Relaxed point defects in SrLa3MgAlO8 (Amm2)

Each is one defect in a periodic cell, named by the atoms that it adds and removes. Nearby atoms may have rearranged, and its site needn't be the most stable one. Unless it was free, the lattice is the bulk crystal's, which may come from another functional.

One O vacancy (Al6La18Mg6O47Sr6, charge +2), loosely relaxed in r2SCAN:
83
Lattice="-10.7913 0 0 -5.3956 8.122 -6.3004 -5.3956 -8.122 -6.3004" pbc="T T T"
Sr -16.18 -0.005 -12.589
Mg -18.878 -0.004 -10.852
Mg -13.481 0.001 -10.873
O -14.848 -1.457 -10.799
O -17.479 -1.405 -10.762
O -9.482 -1.405 -10.792
O -17.502 1.412 -10.762
O -14.868 1.428 -10.796
O -12.106 1.405 -10.779
O -9.475 1.413 -10.799
O -12.092 -1.393 -10.739
La -8.111 -2.692 -9.056
La -16.17 -0.02 -9.111
La -10.788 0.013 -9.086
La -13.505 -2.694 -9.035
La -13.501 2.706 -9.046
La -8.125 2.686 -9.029
O -16.147 -2.722 -8.774
O -10.775 -2.722 -8.77
O -10.779 2.706 -8.797
O -16.196 2.776 -8.77
O -13.523 -0.01 -8.61
O -8.102 -0.041 -8.647
O -13.459 -2.659 -6.7
O -8.071 -2.713 -6.696
O -16.205 -0.002 -6.659
O -13.5 2.657 -6.711
O -16.244 -5.388 -6.586
O -10.822 -5.4 -6.629
O -8.208 2.456 -6.611
O -16.231 5.436 -6.644
O -10.82 5.403 -6.619
O -10.804 0.048 -6.51
Sr -10.851 2.751 -6.361
Sr -10.793 -2.7 -6.308
Sr -5.38 -2.694 -6.28
La -7.969 -0.053 -6.328
La -13.533 0.008 -6.281
Sr -16.17 2.694 -6.289
La -13.486 -5.419 -6.239
La -8.098 -5.356 -6.221
La -13.494 5.433 -6.235
La -8.088 5.466 -6.246
Mg -13.488 -2.714 -4.554
Mg -13.477 2.708 -4.585
Mg -8.028 2.757 -4.555
Al -10.807 -5.405 -4.525
Al -5.406 -5.408 -4.519
O -12.13 -4.131 -4.5
O -9.507 -4.061 -4.496
O -4.085 -4.117 -4.505
Mg -8.096 -2.664 -4.542
O -4.047 -1.275 -4.458
O -9.362 -1.05 -4.541
Al -10.875 -0.074 -4.52
O -4.091 1.309 -4.494
O -11.974 1.361 -4.489
O -9.528 3.995 -4.5
O -12.142 4.136 -4.464
O -6.709 4.134 -4.493
O -4.086 4.116 -4.496
Al -10.796 5.386 -4.521
Al -5.396 5.423 -4.487
O -6.735 -4.112 -4.443
O -6.654 -1.331 -4.432
Al -5.395 -0.005 -4.433
O -6.791 1.254 -4.446
O -12.089 -1.338 -4.331
La -5.365 -2.75 -2.773
La -5.36 2.734 -2.755
La -10.792 -2.818 -2.729
La -8.043 -0.047 -2.651
La -2.748 0.031 -2.729
La -10.848 2.787 -2.667
O -10.536 0.278 -2.614
O -5.334 0.047 -2.463
O -8.206 2.619 -2.367
O -2.742 -2.826 -2.274
O -8.177 -2.678 -2.306
O -2.721 2.663 -2.293
O -2.662 -0.098 -0.42
O -8.054 -0.036 -0.36
Sr -10.775 0.016 -0.018

One O vacancy (Al6La18Mg6O47Sr6, charge +1, atomic moments summing to 0.4 μB), loosely relaxed in r2SCAN:
83
Lattice="-10.7913 0 0 -5.3956 8.122 -6.3004 -5.3956 -8.122 -6.3004" pbc="T T T"
Sr -16.183 -0.001 -12.595
Mg -18.881 -0.002 -10.859
Mg -13.485 0.001 -10.87
O -17.49 -1.404 -10.756
O -14.857 -1.435 -10.797
O -9.479 -1.408 -10.797
O -17.503 1.412 -10.755
O -14.868 1.421 -10.803
O -12.105 1.405 -10.77
O -9.473 1.41 -10.799
O -12.098 -1.402 -10.742
La -16.164 -0.006 -9.092
La -10.78 0.007 -9.082
La -13.506 -2.705 -9.033
La -8.107 -2.706 -9.044
La -13.505 2.703 -9.041
La -8.11 2.711 -9.032
O -16.151 -2.714 -8.773
O -10.763 -2.711 -8.768
O -10.764 2.701 -8.782
O -16.172 2.751 -8.774
O -13.519 -0.001 -8.601
O -8.13 -0.025 -8.617
O -13.462 -2.677 -6.702
O -8.066 -2.726 -6.697
O -16.218 0 -6.655
O -8.124 2.579 -6.66
O -13.475 2.683 -6.706
O -16.238 -5.403 -6.605
O -10.834 -5.411 -6.627
O -16.237 5.43 -6.641
O -10.836 5.416 -6.623
O -10.793 0.036 -6.545
Sr -10.789 -2.706 -6.305
Sr -5.389 -2.695 -6.291
La -13.517 0.002 -6.263
La -8.04 -0.013 -6.274
Sr -16.179 2.705 -6.297
Sr -10.816 2.736 -6.33
La -13.485 -5.416 -6.239
La -8.088 -5.378 -6.234
La -13.492 5.422 -6.237
La -8.086 5.434 -6.249
Mg -13.49 -2.711 -4.562
Mg -8.09 -2.685 -4.552
Mg -13.48 2.71 -4.578
Mg -8.062 2.733 -4.559
Al -10.798 -5.408 -4.511
Al -5.4 -5.414 -4.509
O -12.116 -4.119 -4.483
O -9.49 -4.086 -4.502
O -4.084 -4.118 -4.506
O -4.064 -1.287 -4.476
O -9.429 -1.189 -4.512
Al -10.839 -0.048 -4.516
O -12.026 1.333 -4.479
O -4.078 1.301 -4.498
O -12.124 4.128 -4.46
O -9.498 4.06 -4.507
O -6.711 4.123 -4.467
O -4.084 4.116 -4.496
Al -10.794 5.4 -4.507
Al -5.395 5.417 -4.479
O -6.721 -4.115 -4.443
O -12.103 -1.316 -4.405
O -6.682 -1.31 -4.438
Al -5.392 -0.002 -4.442
O -6.741 1.285 -4.448
La -10.78 -2.758 -2.756
La -5.367 -2.73 -2.771
La -5.367 2.723 -2.762
La -8.09 -0.009 -2.706
La -2.719 0.014 -2.732
La -10.804 2.742 -2.726
O -5.345 0.031 -2.468
O -10.663 0.128 -2.538
O -2.742 -2.765 -2.289
O -8.165 -2.695 -2.3
O -8.172 2.663 -2.33
O -2.724 2.671 -2.296
O -2.663 -0.07 -0.411
O -8.064 -0.017 -0.387
Sr -10.786 0.007 -0.007

One Sr vacancy (Al6La18Mg6O48Sr5, charge -2), loosely relaxed in r2SCAN:
83
Lattice="-10.7913 0 0 -5.3956 8.122 -6.3004 -5.3956 -8.122 -6.3004" pbc="T T T"
Mg -18.92 -0.001 -10.937
Mg -13.455 -0.001 -10.941
O -17.506 -1.413 -10.8
O -14.866 -1.413 -10.787
O -17.505 1.412 -10.79
O -14.869 1.41 -10.776
O -12.135 -1.455 -10.729
O -9.447 -1.454 -10.708
O -12.133 1.451 -10.723
O -9.448 1.452 -10.703
La -10.799 -0.006 -9.2
La -16.188 -0.001 -9.093
La -13.501 -2.705 -9.039
La -8.068 -2.705 -9.038
La -13.507 2.698 -9.039
La -8.064 2.705 -9.038
O -10.81 -2.766 -8.753
O -16.2 -2.666 -8.777
O -16.202 2.69 -8.773
O -10.811 2.769 -8.756
O -13.517 -0.007 -8.587
O -8.031 -0.002 -8.586
O -13.516 -2.702 -6.7
O -8.087 -2.701 -6.701
O -10.771 -0.01 -6.68
O -13.516 2.722 -6.7
O -8.085 2.727 -6.702
O -10.769 -5.404 -6.624
O -16.165 -5.261 -6.595
O -16.167 0.001 -6.631
O -16.166 5.261 -6.584
O -10.771 5.396 -6.629
Sr -10.792 -2.718 -6.304
Sr -5.395 -2.687 -6.293
Sr -10.79 2.711 -6.305
Sr -5.394 2.681 -6.293
La -13.565 -5.471 -6.24
La -8.028 -5.473 -6.24
La -13.499 -0.004 -6.246
La -8.092 -0.007 -6.244
La -8.036 5.449 -6.239
La -13.554 5.454 -6.234
Mg -13.481 -2.706 -4.577
Mg -8.101 -2.706 -4.579
Mg -13.48 2.703 -4.576
Mg -8.101 2.703 -4.577
Al -10.791 -5.409 -4.518
Al -5.396 -5.407 -4.492
O -12.109 -4.119 -4.484
O -9.474 -4.116 -4.465
O -6.715 -4.094 -4.456
O -12.105 -1.303 -4.537
O -9.477 -1.305 -4.518
O -6.713 -1.299 -4.47
Al -10.79 -0.001 -4.538
O -12.108 1.299 -4.548
O -9.473 1.3 -4.532
O -6.713 1.297 -4.468
O -12.107 4.116 -4.481
O -9.475 4.115 -4.461
O -6.714 4.091 -4.455
Al -10.791 5.409 -4.508
Al -5.395 5.405 -4.515
O -4.076 -4.093 -4.433
O -4.076 -1.298 -4.449
Al -5.395 -0.001 -4.428
O -4.076 1.297 -4.443
O -4.077 4.089 -4.433
La -5.4 -2.715 -2.763
La -5.401 2.722 -2.763
La -10.796 -2.659 -2.735
La -8.141 0.001 -2.703
La -2.632 -0.003 -2.701
La -10.79 2.65 -2.735
O -10.804 0.017 -2.589
O -5.416 -0.005 -2.475
O -8.143 -2.666 -2.285
O -2.611 -2.663 -2.284
O -8.143 2.662 -2.288
O -2.607 2.662 -2.288
O -7.948 0.017 -0.409
O -2.863 0.021 -0.411
Sr -5.399 0 -0.01

One Mg vacancy (Al6La18Mg5O48Sr6, charge -2), loosely relaxed in r2SCAN:
83
Lattice="-10.7913 0 0 -5.3956 8.122 -6.3004 -5.3956 -8.122 -6.3004" pbc="T T T"
Sr -21.54 0.002 -12.554
Sr -16.23 0.004 -12.556
O -17.458 -1.447 -10.76
O -12.117 -1.42 -10.772
Mg -13.49 0.002 -10.805
O -14.865 1.423 -10.751
O -12.117 1.424 -10.772
O -17.458 1.451 -10.76
O -14.865 -1.418 -10.749
O -9.525 -1.447 -10.745
O -9.524 1.452 -10.741
La -16.343 0.003 -9.155
La -10.654 0 -9.153
La -8.096 -2.639 -9.08
La -8.09 2.651 -9.077
La -13.487 -2.694 -9.019
La -13.487 2.695 -9.019
O -16.193 -2.778 -8.764
O -10.826 -2.776 -8.764
O -16.192 2.779 -8.764
O -10.825 2.779 -8.764
O -13.456 0.003 -8.627
O -8.077 0.002 -8.455
O -8.107 -2.699 -6.718
O -13.503 -2.554 -6.714
O -13.502 2.562 -6.714
O -8.107 2.697 -6.716
O -16.21 -5.433 -6.632
O -10.733 -5.432 -6.631
O -16.179 0.001 -6.621
O -10.77 0.002 -6.621
O -16.212 5.437 -6.631
O -10.734 5.439 -6.631
Sr -16.176 -2.706 -6.303
Sr -10.804 -2.707 -6.303
La -13.494 0.004 -6.296
Sr -16.176 2.709 -6.304
Sr -10.802 2.71 -6.302
La -13.494 -5.668 -6.165
La -8.1 -5.427 -6.247
La -8.102 0.004 -6.22
La -8.1 5.435 -6.247
La -13.495 5.671 -6.164
Mg -13.491 -2.709 -4.603
Mg -8.095 -2.704 -4.574
Mg -13.491 2.713 -4.603
Mg -8.096 2.708 -4.573
Al -10.774 -5.383 -4.483
Al -5.417 -5.383 -4.485
O -12.105 -4.102 -4.517
O -9.469 -4.1 -4.479
O -6.722 -4.101 -4.501
O -4.086 -4.101 -4.497
O -12.108 -1.294 -4.471
O -9.49 -1.305 -4.473
O -6.701 -1.304 -4.491
O -4.083 -1.295 -4.452
Al -10.802 0.002 -4.501
Al -5.388 0.002 -4.504
O -12.107 1.299 -4.47
O -9.489 1.308 -4.471
O -6.701 1.308 -4.491
O -4.083 1.3 -4.453
O -12.106 4.107 -4.515
O -9.469 4.104 -4.481
O -6.722 4.104 -4.5
O -4.087 4.104 -4.495
Al -10.774 5.387 -4.482
Al -5.417 5.387 -4.486
La -10.803 -2.704 -2.762
La -5.398 -2.703 -2.764
La -8.09 0.002 -2.793
La -10.799 2.706 -2.762
La -5.399 2.703 -2.761
La -2.697 0.005 -2.746
O -10.812 0 -2.46
O -5.411 0.001 -2.461
O -8.073 -2.677 -2.274
O -2.68 -2.689 -2.294
O -8.071 2.686 -2.272
O -2.677 2.695 -2.294
O -8.107 0.001 -0.548
O -2.711 -0.001 -0.385

One Mg vacancy (Al6La18Mg5O48Sr6, charge -1, atomic moments summing to 0.9 μB), loosely relaxed in r2SCAN:
83
Lattice="-10.7913 0 0 -5.3956 8.122 -6.3004 -5.3956 -8.122 -6.3004" pbc="T T T"
Sr -16.22 0.002 -12.559
Sr -10.758 0.002 -12.553
O -17.474 -1.439 -10.76
O -12.114 -1.419 -10.776
Mg -13.49 0.002 -10.808
O -17.475 1.444 -10.76
O -12.114 1.423 -10.777
O -14.869 -1.415 -10.743
O -9.511 -1.441 -10.741
O -14.868 1.42 -10.744
O -9.51 1.445 -10.739
La -8.094 -2.635 -9.059
La -16.331 0.002 -9.137
La -10.673 0.002 -9.138
La -8.094 2.641 -9.059
La -13.483 -2.687 -9.02
La -13.482 2.69 -9.019
O -16.214 -2.769 -8.774
O -10.818 -2.769 -8.774
O -16.214 2.77 -8.774
O -10.818 2.774 -8.774
O -13.443 0.003 -8.633
O -8.068 -0.001 -8.454
O -8.113 -2.698 -6.71
O -13.507 -2.544 -6.716
O -13.507 2.55 -6.716
O -8.113 2.695 -6.71
O -16.198 -5.437 -6.627
O -10.73 -5.438 -6.622
O -16.171 0.002 -6.619
O -10.762 0.002 -6.62
O -16.198 5.44 -6.627
O -10.73 5.444 -6.623
Sr -16.18 -2.702 -6.307
Sr -10.799 -2.703 -6.309
La -13.494 0.003 -6.31
Sr -16.18 2.705 -6.307
Sr -10.799 2.707 -6.309
La -13.501 -5.682 -6.18
La -8.099 -5.429 -6.249
La -8.102 0.004 -6.213
La -8.099 5.435 -6.249
La -13.501 5.686 -6.178
Mg -13.493 -2.711 -4.608
Mg -8.096 -2.703 -4.571
Mg -13.493 2.715 -4.608
Mg -8.096 2.707 -4.57
Al -10.768 -5.389 -4.493
Al -5.421 -5.387 -4.493
O -12.109 -4.116 -4.531
O -9.474 -4.097 -4.47
O -6.719 -4.099 -4.502
O -4.085 -4.11 -4.501
O -12.107 -1.297 -4.477
O -9.494 -1.307 -4.466
O -6.697 -1.305 -4.491
Al -10.799 0.002 -4.506
Al -5.39 0.002 -4.506
O -12.107 1.301 -4.477
O -9.494 1.311 -4.464
O -6.697 1.31 -4.49
O -12.109 4.12 -4.53
O -9.473 4.102 -4.472
O -6.719 4.103 -4.502
O -4.085 4.114 -4.5
Al -10.768 5.393 -4.493
Al -5.421 5.391 -4.493
O -4.083 -1.298 -4.447
O -4.083 1.303 -4.448
La -10.807 -2.7 -2.751
La -5.405 -2.697 -2.752
La -8.087 0.002 -2.798
La -10.805 2.704 -2.751
La -5.406 2.701 -2.751
La -2.698 0.002 -2.728
O -10.824 0.001 -2.463
O -5.41 0.002 -2.461
O -8.062 -2.674 -2.276
O -2.668 -2.695 -2.297
O -8.062 2.681 -2.275
O -2.667 2.696 -2.297
O -8.11 0.002 -0.544
O -2.717 -0.001 -0.383

One Al vacancy (Al5La18Mg6O48Sr6, charge -3), loosely relaxed in r2SCAN:
83
Lattice="-10.7913 0 0 -5.3956 8.122 -6.3004 -5.3956 -8.122 -6.3004" pbc="T T T"
Sr -16.186 0 -12.578
Sr -10.775 0 -12.524
Mg -13.508 0 -10.854
O -17.504 -1.408 -10.831
O -12.121 -1.419 -10.836
Mg -18.873 0 -10.844
O -17.503 1.407 -10.831
O -12.121 1.42 -10.835
O -14.879 -1.406 -10.718
O -9.463 -1.418 -10.735
O -14.88 1.405 -10.719
O -9.465 1.416 -10.734
La -10.819 -0.001 -9.132
La -13.427 -2.721 -9.032
La -8.1 -2.717 -9.02
La -16.202 0.001 -8.979
La -13.432 2.72 -9.033
La -8.1 2.712 -9.021
O -10.875 -2.711 -8.768
O -10.877 2.715 -8.767
O -16.293 -2.578 -8.741
O -16.293 2.576 -8.742
O -13.385 0 -8.59
O -8.012 -0.003 -8.57
O -10.737 0 -6.885
O -10.7 -5.405 -6.665
O -13.51 -2.832 -6.709
O -8.181 -2.817 -6.7
O -13.509 2.83 -6.709
O -8.183 2.816 -6.7
O -10.698 5.404 -6.664
O -16.073 -5.436 -6.599
O -16.041 -0.001 -6.619
O -16.072 5.436 -6.599
La -13.471 -5.427 -6.26
La -8.18 -5.428 -6.257
Sr -16.171 -2.727 -6.322
Sr -10.793 -2.688 -6.258
Sr -16.172 2.726 -6.324
Sr -10.791 2.686 -6.258
La -13.47 5.424 -6.262
La -8.178 5.428 -6.259
La -13.242 -0.001 -6.146
La -8.399 0 -6.13
Al -5.385 0 -4.689
Al -5.394 -5.411 -4.561
Mg -13.525 -2.748 -4.564
Mg -8.059 -2.744 -4.568
O -6.695 -1.298 -4.593
O -6.695 1.297 -4.593
Mg -13.526 2.748 -4.565
Mg -8.059 2.744 -4.569
Al -5.394 5.411 -4.562
O -12.107 -4.14 -4.461
O -6.703 -4.128 -4.543
O -12.191 -1.379 -4.507
O -4.092 -1.302 -4.476
O -4.092 1.302 -4.476
O -12.192 1.38 -4.507
O -12.107 4.139 -4.462
O -6.704 4.128 -4.544
Al -10.799 -5.421 -4.358
O -9.481 -4.136 -4.366
O -4.09 -4.125 -4.44
O -9.382 -1.368 -4.403
O -9.382 1.368 -4.402
O -9.481 4.136 -4.366
O -4.09 4.125 -4.441
Al -10.799 5.421 -4.357
La -10.812 -2.396 -2.891
La -10.812 2.397 -2.89
La -5.393 -2.649 -2.775
La -8.063 -0.003 -2.802
La -2.63 -0.003 -2.794
La -5.397 2.654 -2.776
O -5.512 0.003 -2.443
O -7.892 -2.703 -2.295
O -2.731 -2.702 -2.292
O -7.894 2.7 -2.296
O -2.731 2.697 -2.292
O -10.981 0 -2.24
O -8.131 -0.002 -0.409
O -2.802 -0.001 -0.39

One Al vacancy (Al5La18Mg6O48Sr6, charge -2, atomic moments summing to 0.9 μB), relaxed in r2SCAN:
83
Lattice="-10.7913 0 0 -5.3956 8.122 -6.3004 -5.3956 -8.122 -6.3004" pbc="T T T"
Sr -16.192 -0.001 -12.59
Sr -10.779 0 -12.514
Mg -13.512 0 -10.855
O -17.505 -1.42 -10.823
O -12.125 -1.421 -10.827
Mg -18.869 0 -10.843
O -17.504 1.419 -10.823
O -12.125 1.421 -10.826
O -14.881 -1.412 -10.731
O -9.462 -1.416 -10.738
O -14.881 1.411 -10.731
O -9.462 1.415 -10.737
La -10.817 -0.001 -9.14
La -13.435 -2.716 -9.033
La -8.102 -2.711 -9.019
La -16.201 0 -8.984
La -13.435 2.718 -9.032
La -8.101 2.71 -9.021
O -10.867 -2.724 -8.776
O -10.866 2.724 -8.776
O -16.276 -2.602 -8.747
O -16.275 2.601 -8.746
O -13.418 0.001 -8.6
O -8.009 -0.001 -8.582
O -10.734 0 -6.912
O -10.708 -5.409 -6.674
O -13.495 -2.78 -6.699
O -8.18 -2.791 -6.7
O -13.494 2.778 -6.698
O -8.18 2.79 -6.699
O -10.708 5.408 -6.674
O -16.082 -5.433 -6.601
O -16.044 -0.001 -6.61
O -16.082 5.432 -6.601
La -13.474 -5.431 -6.252
La -8.167 -5.435 -6.257
Sr -16.177 -2.724 -6.321
Sr -10.794 -2.671 -6.265
Sr -16.177 2.723 -6.321
Sr -10.794 2.67 -6.265
La -13.474 5.429 -6.254
La -8.167 5.436 -6.257
La -13.305 0 -6.192
La -8.379 -0.001 -6.169
Al -5.389 0 -4.651
Mg -13.526 -2.747 -4.563
Mg -8.059 -2.749 -4.578
O -6.702 -1.301 -4.579
O -6.702 1.301 -4.579
Mg -13.526 2.747 -4.562
Mg -8.059 2.748 -4.578
Al -5.394 -5.413 -4.544
O -12.103 -4.123 -4.469
O -6.704 -4.13 -4.541
O -4.085 -4.127 -4.45
O -12.176 -1.347 -4.5
O -4.085 -1.305 -4.473
O -12.176 1.347 -4.499
O -4.085 1.304 -4.473
O -12.103 4.122 -4.469
O -6.704 4.13 -4.54
Al -5.394 5.412 -4.544
Al -10.796 -5.412 -4.365
O -9.477 -4.13 -4.384
O -9.399 -1.359 -4.408
O -9.4 1.358 -4.406
O -9.478 4.129 -4.384
O -4.085 4.126 -4.449
Al -10.796 5.412 -4.365
La -5.402 -2.666 -2.775
La -10.8 -2.443 -2.837
La -8.08 0 -2.784
La -2.62 -0.001 -2.768
La -10.801 2.441 -2.836
La -5.401 2.666 -2.774
O -5.506 0 -2.469
O -7.94 -2.698 -2.3
O -2.694 -2.69 -2.303
O -7.941 2.699 -2.299
O -2.693 2.689 -2.302
O -10.955 -0.002 -2.215
O -8.121 -0.001 -0.4
O -2.797 0 -0.384

One interstitial O atom (Al6La18Mg6O49Sr6, charge -2), loosely relaxed in r2SCAN:
85
Lattice="-10.7913 0 0 -5.3956 8.122 -6.3004 -5.3956 -8.122 -6.3004" pbc="T T T"
O -9.474 1.422 -10.983
Mg -13.481 -0.034 -10.877
O -14.852 -1.446 -10.78
O -12.084 -1.449 -10.832
O -9.453 -1.439 -10.795
Mg -18.893 -0.012 -10.844
O -17.491 1.363 -10.794
O -14.848 1.398 -10.82
O -12.095 1.378 -10.811
O -17.473 -1.451 -10.692
La -13.469 -2.776 -9.066
La -10.795 0.023 -9.091
La -13.438 2.665 -9.065
La -8.155 2.685 -9.057
La -8.041 -2.762 -8.969
La -16.152 -0.068 -8.983
O -15.899 -3.04 -8.851
O -10.774 -2.75 -8.802
O -16.214 2.59 -8.757
O -10.783 2.67 -8.799
O -8.53 0.368 -8.7
O -13.462 -0.024 -8.634
O -6.811 -1.276 -7.75
O -10.81 -5.467 -6.718
O -8.354 -3.148 -6.655
O -13.455 -2.744 -6.715
O -8.03 2.629 -6.721
O -13.453 2.671 -6.713
O -16.152 5.386 -6.688
O -16.239 -5.418 -6.647
O -10.762 -0.038 -6.607
O -10.83 5.421 -6.643
O -15.806 0.178 -6.505
Sr -16.176 -2.719 -6.382
La -8.095 0.005 -6.369
La -13.426 -5.442 -6.258
La -8.129 -5.446 -6.284
Sr -10.799 -2.782 -6.313
La -13.447 -0.009 -6.264
Sr -16.137 2.701 -6.312
Sr -10.773 2.675 -6.313
La -8.05 5.402 -6.266
Sr -16.163 8.073 -6.318
Sr -10.793 8.082 -6.285
La -13.445 5.421 -6.239
O -9.411 4.08 -4.682
Al -5.394 -5.427 -4.628
Mg -8.098 -2.76 -4.623
Mg -13.477 -2.742 -4.584
O -6.68 -1.332 -4.632
Al -5.342 -0.015 -4.569
Mg -8.06 2.662 -4.621
O -12.094 -4.166 -4.498
O -6.709 -4.144 -4.487
O -4.086 -4.125 -4.52
O -12.078 -1.345 -4.491
O -9.443 -1.331 -4.515
O -4.043 -1.324 -4.452
Al -10.757 -0.038 -4.536
O -12.078 1.254 -4.512
O -6.672 1.266 -4.513
Mg -13.452 2.683 -4.548
O -12.068 4.081 -4.512
O -6.675 4.083 -4.502
O -4.057 4.083 -4.523
Al -10.74 5.355 -4.523
Al -5.359 5.388 -4.465
Al -10.79 -5.474 -4.372
O -9.461 1.276 -4.448
O -9.499 -4.154 -4.332
O -4.039 1.29 -4.313
La -10.786 -2.703 -2.789
La -5.409 -2.701 -2.814
La -8.031 -0.065 -2.791
La -2.659 -0.043 -2.758
La -10.76 2.681 -2.78
La -5.387 2.676 -2.807
O -10.787 -0.088 -2.488
O -5.479 -0.118 -2.482
O -8.005 -2.687 -2.322
O -2.668 -2.734 -2.321
O -8.056 2.69 -2.332
O -2.59 2.656 -2.337
O -8.051 -0.094 -0.423
O -2.707 -0.105 -0.421

One interstitial O atom (Al6La18Mg6O49Sr6, charge -1, atomic moments summing to 0.9 μB), loosely relaxed in r2SCAN:
85
Lattice="-10.7913 0 0 -5.3956 8.122 -6.3004 -5.3956 -8.122 -6.3004" pbc="T T T"
Mg -18.873 -0.03 -10.869
Mg -13.47 -0.034 -10.902
O -9.462 1.397 -10.885
O -9.452 -1.453 -10.813
O -14.851 -1.439 -10.77
O -12.082 -1.446 -10.82
O -17.48 1.366 -10.805
O -14.839 1.395 -10.816
O -12.088 1.376 -10.815
O -17.473 -1.454 -10.736
La -13.47 -2.766 -9.058
La -10.805 -0.013 -9.108
La -13.43 2.684 -9.065
La -8.119 2.699 -9.06
La -8.089 -2.8 -9.016
La -16.099 -0.019 -9.045
O -15.991 -2.958 -8.817
O -10.773 -2.749 -8.805
O -16.209 2.596 -8.772
O -10.771 2.656 -8.794
O -8.384 0.22 -8.714
O -13.426 -0.012 -8.641
O -6.952 -1.122 -7.85
O -10.785 -5.454 -6.693
O -8.276 -3.119 -6.674
O -13.461 -2.735 -6.715
O -8.077 2.614 -6.713
O -13.461 2.68 -6.718
O -16.155 5.375 -6.672
O -16.188 -5.436 -6.633
O -10.738 -0.023 -6.617
O -10.793 5.406 -6.646
O -15.821 0.103 -6.539
Sr -16.188 -2.711 -6.364
La -13.44 -5.447 -6.257
La -8.114 -5.441 -6.281
Sr -10.783 -2.772 -6.313
La -13.448 -0.025 -6.26
La -8.155 0.057 -6.267
Sr -16.144 2.684 -6.315
Sr -10.78 2.686 -6.312
La -13.448 5.399 -6.251
La -8.068 5.397 -6.262
Sr -16.159 8.078 -6.319
Sr -10.786 8.081 -6.302
Al -5.381 -5.437 -4.592
Mg -8.09 -2.755 -4.617
Mg -13.474 -2.742 -4.59
O -6.694 -1.321 -4.647
Al -5.351 -0.024 -4.569
Mg -13.459 2.67 -4.564
Mg -8.068 2.678 -4.583
O -9.429 4.084 -4.607
O -12.093 -4.163 -4.499
O -6.695 -4.145 -4.482
O -4.073 -4.135 -4.522
O -12.082 -1.345 -4.49
O -9.446 -1.324 -4.508
Al -10.771 -0.037 -4.498
O -12.083 1.254 -4.509
O -6.682 1.268 -4.526
O -12.08 4.079 -4.505
O -6.684 4.085 -4.507
O -4.065 4.068 -4.516
Al -10.755 5.367 -4.504
Al -5.367 5.379 -4.499
Al -10.781 -5.462 -4.419
O -9.488 -4.149 -4.361
O -4.052 -1.336 -4.433
O -9.469 1.282 -4.425
O -4.049 1.28 -4.353
La -10.784 -2.717 -2.786
La -5.403 -2.714 -2.809
La -8.03 -0.063 -2.761
La -2.665 -0.034 -2.757
La -10.771 2.688 -2.776
La -5.393 2.667 -2.802
O -10.796 -0.087 -2.482
O -5.485 -0.101 -2.489
O -2.66 -2.78 -2.317
O -8.007 -2.676 -2.324
O -2.604 2.646 -2.337
O -8.041 2.695 -2.325
O -8.066 -0.058 -0.418
O -2.71 -0.121 -0.424

One interstitial Sr atom (Al6La18Mg6O48Sr7, charge +2), loosely relaxed in r2SCAN:
85
Lattice="-10.7913 0 0 -5.3956 8.122 -6.3004 -5.3956 -8.122 -6.3004" pbc="T T T"
Sr -16.167 0.025 -12.565
O -20.253 1.441 -11.233
Mg -18.907 0.04 -10.967
O -17.54 -1.369 -10.761
O -14.906 -1.404 -10.76
O -9.546 -1.383 -10.779
Mg -13.542 -0.008 -10.755
O -12.088 1.374 -10.771
O -12.205 -1.495 -10.729
O -14.876 1.406 -10.657
O -17.495 1.476 -10.742
La -10.8 0.028 -9.062
La -13.486 -2.712 -9.007
La -8.201 -2.62 -9.05
La -16.216 -0.031 -9.05
La -13.414 2.711 -9.031
La -8.139 2.676 -8.999
O -16.26 -2.685 -8.786
O -10.788 -2.717 -8.764
O -10.641 2.603 -8.822
O -16.192 2.743 -8.704
O -13.431 -0.045 -8.579
O -8.174 0.091 -8.645
O -13.276 -5.247 -8.493
O -16.45 -5.267 -6.683
O -8.133 -2.584 -6.702
O -10.688 0.065 -6.691
O -13.425 2.669 -6.711
O -10.728 -5.374 -6.626
O -13.374 -2.677 -6.632
O -16.201 -0.021 -6.629
O -8.179 2.64 -6.639
O -16.252 5.372 -6.576
O -10.773 5.401 -6.591
Sr -16.172 -2.709 -6.311
Sr -10.701 -2.591 -6.253
La -8.173 0.013 -6.271
Sr -10.786 2.666 -6.31
Sr -5.432 2.702 -6.28
La -13.509 5.433 -6.26
La -8.154 -5.441 -6.232
La -13.382 -0.006 -6.234
La -8.179 5.304 -6.204
La -13.089 -5.07 -6.104
Sr -5.761 7.825 -6.131
Al -5.37 -5.425 -4.653
Al -5.344 -0.012 -4.682
Mg -13.546 2.708 -4.651
Mg -8.064 -2.746 -4.6
Al -10.827 5.476 -4.576
O -4.023 -4.114 -4.509
Mg -13.45 -2.639 -4.461
O -6.618 -1.378 -4.54
O -4.041 -1.284 -4.502
O -6.722 1.232 -4.505
O -4.081 1.293 -4.528
O -9.542 4.105 -4.458
O -6.745 4.07 -4.463
O -4.107 4.118 -4.49
O -12.192 4.187 -4.549
Al -5.436 5.366 -4.467
O -9.431 -4.126 -4.439
O -6.667 -4.136 -4.446
O -12.006 -4.025 -4.368
O -12.064 -1.251 -4.443
O -9.431 -1.258 -4.399
O -12.083 1.335 -4.424
Mg -8.128 2.666 -4.413
Al -10.728 -5.401 -4.283
Al -10.774 0.025 -4.187
O -9.495 1.312 -3.997
La -7.735 -0.276 -2.857
La -11.125 3.029 -2.888
La -5.308 -2.786 -2.793
La -5.379 2.713 -2.777
La -10.76 -2.708 -2.693
La -2.776 0.019 -2.709
O -5.348 -0.05 -2.457
O -8.014 -2.746 -2.322
O -2.759 -2.731 -2.276
O -10.98 -0.184 -2.298
O -2.766 2.762 -2.332
Sr -9.481 1.336 -1.254
O -7.944 -0.257 -0.46
O -2.785 0.067 -0.348
